Relaxed crystal structures

YZr4O9 (P1), relaxed in r2SCAN+rVV10:
{"group": "P1", "cell": {"a": 5.181, "b": 6.12, "c": 6.245, "alpha": 80.53, "beta": 68.94, "gamma": 67.45}, "sites": [["Y", "1a", 0, 0, 0], ["Zr", "1a", 0.2527, 0.4238, 0.2131], ["Zr", "1a", 0.361, 0.8462, 0.4292], ["Zr", "1a", 0.6429, 0.2441, 0.5506], ["Zr", "1a", 0.7591, 0.6561, 0.7954], ["O", "1a", 0.0552, 0.1645, 0.2789], ["O", "1a", 0.225, 0.4915, 0.5482], ["O", "1a", 0.3907, 0.7347, 0.1236], ["O", "1a", 0.4248, 0.9719, 0.7234], ["O", "1a", 0.5733, 0.0857, 0.2922], ["O", "1a", 0.6475, 0.3427, 0.8841], ["O", "1a", 0.7331, 0.5785, 0.4806], ["O", "1a", 0.9485, 0.935, 0.666], ["O", "1a", 0.9976, 0.6265, 0.0082]]}

Y2ZrO4F2 (P-3m1), relaxed in r2SCAN+rVV10:
{"group": "P-3m1", "cell": {"a": 3.725, "c": 9.191}, "sites": [["Zr", "1a", 0, 0, 0], ["Y", "2d", "1/3", "2/3", 0.3079], ["O", "2d", "1/3", "2/3", 0.0691], ["O", "2c", 0, 0, 0.241], ["F", "2d", "1/3", "2/3", 0.5762]]}

YZr2O5Cl (P21/c), relaxed in r2SCAN+rVV10:
{"group": "P2_1/c", "cell": {"a": 17.414, "b": 5.27, "c": 5.331, "beta": 95.52}, "sites": [["Y", "4e", 0.3595, 0.9821, 0.7084], ["Zr", "4e", 0.0652, 0.9604, 0.7752], ["Zr", "4e", 0.2264, 0.0355, 0.1584], ["O", "4e", 0.9856, 0.7573, 0.4816], ["O", "4e", 0.1265, 0.6697, 0.6279], ["O", "4e", 0.1649, 0.332, 0.3081], ["O", "4e", 0.2834, 0.7535, 0.4251], ["O", "4e", 0.3025, 0.2462, 0.4437], ["Cl", "4e", 0.4415, 0.9833, 0.2318]]}

YZr2O5Cl (P21/c), relaxed in r2SCAN:
{"group": "P2_1/c", "cell": {"a": 17.9, "b": 5.264, "c": 5.343, "beta": 95.5}, "sites": [["Y", "4e", 0.3509, 0.9812, 0.7055], ["Zr", "4e", 0.0639, 0.9601, 0.7746], ["Zr", "4e", 0.2211, 0.036, 0.156], ["O", "4e", 0.9864, 0.7567, 0.4804], ["O", "4e", 0.1243, 0.6745, 0.6224], ["O", "4e", 0.1604, 0.3273, 0.311], ["O", "4e", 0.2768, 0.7535, 0.422], ["O", "4e", 0.2953, 0.2468, 0.4413], ["Cl", "4e", 0.4334, 0.9817, 0.2288]]}

Y2Zr4C5F2 (R-3m), relaxed in r2SCAN+rVV10:
{"group": "R-3m", "cell": {"a": 3.4, "c": 52.942}, "sites": [["Y", "6c", 0, 0, 0.2052], ["Zr", "6c", 0, 0, 0.3587], ["Zr", "6c", 0, 0, 0.0761], ["C", "3a", 0, 0, 0], ["C", "6c", 0, 0, 0.2825], ["C", "6c", 0, 0, 0.4352], ["F", "6c", 0, 0, 0.1509]]}

Y2Zr4C5ClF (R3m), relaxed in r2SCAN+rVV10:
{"group": "R3m", "cell": {"a": 3.409, "c": 57.297}, "sites": [["Y", "3a", 0, 0, 0.7861], ["Y", "3a", 0, 0, 0.2165], ["Zr", "3a", 0, 0, 0.3577], ["Zr", "3a", 0, 0, 0.6443], ["Zr", "3a", 0, 0, 0.0713], ["Zr", "3a", 0, 0, 0.9309], ["C", "3a", 0, 0, 0.0009], ["C", "3a", 0, 0, 0.7144], ["C", "3a", 0, 0, 0.2874], ["C", "3a", 0, 0, 0.4281], ["C", "3a", 0, 0, 0.5737], ["F", "3a", 0, 0, 0.1397], ["Cl", "3a", 0, 0, 0.8503]]}

Y2Zr2O6ClF (R3m), relaxed in r2SCAN+rVV10:
{"group": "R3m", "cell": {"a": 3.682, "c": 41.142}, "sites": [["Y", "3a", 0, 0, 0], ["Y", "3a", 0, 0, 0.2091], ["Zr", "3a", 0, 0, 0.7375], ["Zr", "3a", 0, 0, 0.4728], ["O", "3a", 0, 0, 0.6806], ["O", "3a", 0, 0, 0.0535], ["O", "3a", 0, 0, 0.42], ["O", "3a", 0, 0, 0.7883], ["O", "3a", 0, 0, 0.1545], ["O", "3a", 0, 0, 0.5256], ["F", "3a", 0, 0, 0.8995], ["Cl", "3a", 0, 0, 0.2888]]}

Y2Zr2O6ClF (R-3m), relaxed in r2SCAN+rVV10:
{"group": "R-3m", "cell": {"a": 3.674, "c": 83.455}, "sites": [["Y", "6c", 0, 0, 0.0515], ["Y", "6c", 0, 0, 0.4483], ["Zr", "6c", 0, 0, 0.6836], ["Zr", "6c", 0, 0, 0.8164], ["O", "6c", 0, 0, 0.342], ["O", "6c", 0, 0, 0.0249], ["O", "6c", 0, 0, 0.7105], ["O", "6c", 0, 0, 0.7893], ["O", "6c", 0, 0, 0.4751], ["O", "6c", 0, 0, 0.1581], ["F", "6c", 0, 0, 0.398], ["Cl", "6c", 0, 0, 0.0938]]}

Y6Zr3O13Cl2F2 (R-3m), relaxed in r2SCAN+rVV10:
{"group": "R-3m", "cell": {"a": 3.679, "c": 91.969}, "sites": [["Y", "6c", 0, 0, 0.6978], ["Y", "6c", 0, 0, 0.4219], ["Y", "6c", 0, 0, 0.8177], ["Zr", "3a", 0, 0, 0], ["Zr", "6c", 0, 0, 0.1199], ["O", "6c", 0, 0, 0.6739], ["O", "6c", 0, 0, 0.0241], ["O", "6c", 0, 0, 0.0956], ["O", "6c", 0, 0, 0.4461], ["O", "6c", 0, 0, 0.7938], ["O", "6c", 0, 0, 0.1442], ["O", "3b", 0, 0, 0.5], ["F", "6c", 0, 0, 0.3764], ["Cl", "6c", 0, 0, 0.7361]]}

Ce2Y4Zr3O14Cl2F2 (P-3m1), relaxed in r2SCAN+rVV10:
{"group": "P-3m1", "cell": {"a": 3.727, "c": 30.969}, "sites": [["Y", "2d", "1/3", "2/3", 0.0917], ["Y", "2d", "1/3", "2/3", 0.7403], ["Ce", "2d", "1/3", "2/3", 0.4476], ["Zr", "1a", 0, 0, 0], ["Zr", "2c", 0, 0, 0.3508], ["O", "2d", "1/3", "2/3", 0.0206], ["O", "2c", 0, 0, 0.0715], ["O", "2c", 0, 0, 0.2797], ["O", "2d", "1/3", "2/3", 0.6699], ["O", "2d", "1/3", "2/3", 0.3721], ["O", "2c", 0, 0, 0.4205], ["O", "2d", "1/3", "2/3", 0.526], ["F", "2d", "1/3", "2/3", 0.225], ["Cl", "2d", "1/3", "2/3", 0.8521]]}

Y4Th2Zr3O14Cl2F2 (P-3m1), relaxed in r2SCAN+rVV10:
{"group": "P-3m1", "cell": {"a": 3.772, "c": 30.925}, "sites": [["Y", "2d", "1/3", "2/3", 0.0907], ["Y", "2d", "1/3", "2/3", 0.7437], ["Th", "2d", "1/3", "2/3", 0.445], ["Zr", "1a", 0, 0, 0], ["Zr", "2c", 0, 0, 0.3461], ["O", "2d", "1/3", "2/3", 0.0199], ["O", "2c", 0, 0, 0.0709], ["O", "2c", 0, 0, 0.2759], ["O", "2d", "1/3", "2/3", 0.6738], ["O", "2d", "1/3", "2/3", 0.3671], ["O", "2c", 0, 0, 0.4164], ["O", "2d", "1/3", "2/3", 0.5269], ["F", "2d", "1/3", "2/3", 0.2225], ["Cl", "2d", "1/3", "2/3", 0.8538]]}

Y4Th2Zr3O14Br2F2 (P-3m1), relaxed in r2SCAN+rVV10:
{"group": "P-3m1", "cell": {"a": 3.777, "c": 31.721}, "sites": [["Y", "2d", "1/3", "2/3", 0.0883], ["Y", "2d", "1/3", "2/3", 0.7372], ["Th", "2d", "1/3", "2/3", 0.4464], ["Zr", "1a", 0, 0, 0], ["Zr", "2c", 0, 0, 0.3502], ["O", "2d", "1/3", "2/3", 0.0193], ["O", "2c", 0, 0, 0.0692], ["O", "2c", 0, 0, 0.2818], ["O", "2d", "1/3", "2/3", 0.6691], ["O", "2d", "1/3", "2/3", 0.3706], ["O", "2c", 0, 0, 0.4187], ["O", "2d", "1/3", "2/3", 0.5262], ["F", "2d", "1/3", "2/3", 0.2298], ["Br", "2d", "1/3", "2/3", 0.851]]}

YHfZrO5Cl (P21/c), relaxed in r2SCAN+rVV10:
{"group": "P2_1/c", "cell": {"a": 17.457, "b": 5.246, "c": 5.319, "beta": 95.55}, "sites": [["Y", "4e", 0.3578, 0.9816, 0.7076], ["Zr", "4e", 0.0653, 0.9604, 0.7752], ["Hf", "4e", 0.2255, 0.0361, 0.1565], ["O", "4e", 0.9859, 0.7569, 0.4812], ["O", "4e", 0.1268, 0.671, 0.6275], ["O", "4e", 0.1644, 0.3277, 0.3122], ["O", "4e", 0.281, 0.7533, 0.4239], ["O", "4e", 0.301, 0.2459, 0.4424], ["Cl", "4e", 0.4401, 0.9838, 0.2312]]}

YZr2O5Cl (P21/c), relaxed in PBEsol:
{"group": "P2_1/c", "cell": {"a": 17.359, "b": 5.253, "c": 5.316, "beta": 95.75}, "sites": [["Y", "4e", 0.3598, 0.9808, 0.7069], ["Zr", "4e", 0.0652, 0.9589, 0.7751], ["Zr", "4e", 0.2269, 0.0367, 0.156], ["O", "4e", 0.9857, 0.7572, 0.4821], ["O", "4e", 0.1271, 0.6714, 0.6254], ["O", "4e", 0.1647, 0.3302, 0.3084], ["O", "4e", 0.2837, 0.7535, 0.423], ["O", "4e", 0.303, 0.2463, 0.441], ["Cl", "4e", 0.4418, 0.9812, 0.2311]]}

YZr2O5Cl (P21/c), relaxed in r2SCAN+rVV10:
{"group": "P2_1/c", "cell": {"a": 34.655, "b": 5.273, "c": 5.331, "beta": 95.46}, "sites": [["Y", "4e", 0.3266, 0.9822, 0.6452], ["Y", "4e", 0.4662, 1.0006, 0.2291], ["Zr", "4e", 0.0326, 0.9577, 0.7757], ["Zr", "4e", 0.1134, 0.0419, 0.1623], ["Zr", "4e", 0.1787, 0.9598, 0.7131], ["Zr", "4e", 0.2597, 0.0357, 0.0955], ["O", "4e", 0.9924, 0.7585, 0.4818], ["O", "4e", 0.0625, 0.6612, 0.6334], ["O", "4e", 0.0835, 0.339, 0.3044], ["O", "4e", 0.1386, 0.7588, 0.4199], ["O", "4e", 0.1535, 0.2428, 0.4563], ["O", "4e", 0.2094, 0.6688, 0.5662], ["O", "4e", 0.2289, 0.3333, 0.2445], ["O", "4e", 0.2884, 0.7535, 0.3623], ["O", "4e", 0.2978, 0.246, 0.3807], ["O", "4e", 0.5002, 0.25, 0.5001], ["Cl", "4e", 0.3676, 0.9879, 0.1683], ["Cl", "4e", 0.4256, 1.0058, 0.7041]]}

YZr2O5Cl (P-3m1), relaxed in r2SCAN+rVV10:
{"group": "P-3m1", "cell": {"a": 3.659, "c": 20.986}, "sites": [["Y", "2d", "1/3", "2/3", 0.3433], ["Zr", "2d", "1/3", "2/3", 0.9315], ["Zr", "2c", 0, 0, 0.2044], ["O", "2d", "1/3", "2/3", 0.0352], ["O", "2c", 0, 0, 0.102], ["O", "2d", "1/3", "2/3", 0.829], ["O", "2d", "1/3", "2/3", 0.2365], ["O", "2c", 0, 0, 0.3125], ["Cl", "2d", "1/3", "2/3", 0.572]]}
